Relaxed surfaces of RhAgS2 (R3m)

Miller indices refer to the conventional cell with roughly a = 3.5 Å, c = 19.7 Å. A slab's termination, or an adsorbate's site, needn't be the most stable one. Unless it was free, the lattice is the bulk crystal's, which may come from another functional.

A (10-14) slab (6 Ag, 6 Rh and 12 S atoms), relaxed in r2SCAN with the first 8 atoms held:
24
Lattice="3.5459 0 0 0 7.828 0 0 0 28.75" pbc="T T F"
S 0 0.032 12.435
Rh 1.773 1.566 12.694
S 0 3.191 12.898
Ag 0 5.801 13.698
S 1.773 1.638 15.052
Rh 0 3.172 15.312
S 1.773 4.797 15.515
Ag 1.773 7.407 16.315
S 0 5.129 6.945
Rh 1.773 6.587 7.388
Ag 0 2.802 7.541
S 0 0.346 7.646
Ag 1.773 3.914 9.625
S 1.773 6.367 9.642
Rh 0 0.044 10.017
S 1.773 1.595 10.356
S 0 3.18 17.649
Rh 1.773 4.705 17.994
Ag 0 0.868 18.415
S 0 6.221 18.398
S 1.773 4.415 20.368
Ag 1.773 1.961 20.511
Rh 0 6.005 20.652
S 1.773 7.461 21.109

A (11-20) slab (7 Ag, 7 Rh and 14 S atoms), relaxed in r2SCAN with the first 12 atoms held:
28
Lattice="6.1416 0 0 2.0472 6.6719 0 0 0 25.0376" pbc="T T F"
S 2.047 1.231 10.746
Ag 6.142 3.037 10.746
S 6.142 5.453 10.746
Rh 2.047 6.625 10.746
S 5.118 1.231 12.519
Ag 3.071 3.037 12.519
S 3.071 5.453 12.519
Rh 5.118 6.625 12.519
S 2.047 1.231 14.292
Ag 6.142 3.037 14.292
S 6.142 5.453 14.292
Rh 2.047 6.625 14.292
S 1.956 1.175 7.167
S 6.165 5.398 7.18
Rh 2.04 6.58 7.356
Ag 5.772 3.176 7.906
Ag 2.443 3.253 8.283
S 5.066 1.108 8.92
Rh 5.089 6.619 8.917
S 3.076 5.457 9.002
S 3.076 5.457 16.036
S 5.066 1.108 16.118
Rh 5.089 6.619 16.12
Ag 2.443 3.253 16.755
Ag 5.772 3.176 17.132
Rh 2.04 6.58 17.681
S 1.956 1.175 17.871
S 6.165 5.398 17.857

A (10-17) slab (7 Ag, 7 Rh and 14 S atoms), relaxed in r2SCAN with the first 12 atoms held:
28
Lattice="3.5459 0 0 -1.7729 9.7905 0 0 0 27.3538" pbc="T T F"
S 1.773 4.637 11.385
Ag 1.773 7.365 11.459
Rh 0 3.016 11.624
S 1.773 1.469 11.783
S 0 6.884 13.478
Ag 0 9.613 13.551
Rh 1.773 5.263 13.716
S 0 3.716 13.876
Ag 0 2.07 15.644
S 1.773 9.131 15.571
Rh 0 7.511 15.809
S 1.773 5.963 15.969
S 1.773 0.125 7.154
Ag 1.773 2.715 7.292
S 0 6.824 7.458
Rh 1.773 8.328 7.516
Ag 0 4.679 8.515
S 0 2.357 9.358
Rh 1.773 0.715 9.516
S 1.773 8.993 9.663
Ag 1.773 4.096 17.574
S 1.773 1.511 17.8
Rh 1.773 9.739 17.945
S 0 8.158 18.071
Ag 0 5.976 19.08
Rh 1.773 2.188 19.947
S 0 3.758 19.938
S 0 0.632 20.23

A (10-11) slab (5 Ag, 5 Rh and 10 S atoms), relaxed in r2SCAN with the first 7 atoms held:
20
Lattice="3.5459 0 0 -1.7729 6.7499 0 0 0 28.1932" pbc="T T F"
S 0 1.838 11.887
S 0 6.321 13.271
Ag 0 3.933 13.637
Rh 0 0.885 14.105
S 1.773 2.304 14.923
S 0 0.037 16.306
Ag 1.773 4.399 16.672
S 0 5.314 7.342
Rh 1.773 6.574 8.117
Ag 0 3.135 8.291
S 1.773 1.341 8.818
S 1.773 5.873 10.262
Ag 1.773 3.498 10.766
Rh 1.773 0.407 11.048
Rh 1.773 1.35 17.165
S 0 2.678 17.966
S 1.773 0.502 19.389
Ag 0 4.84 19.385
Rh 0 1.933 20.09
S 1.773 3.314 20.827
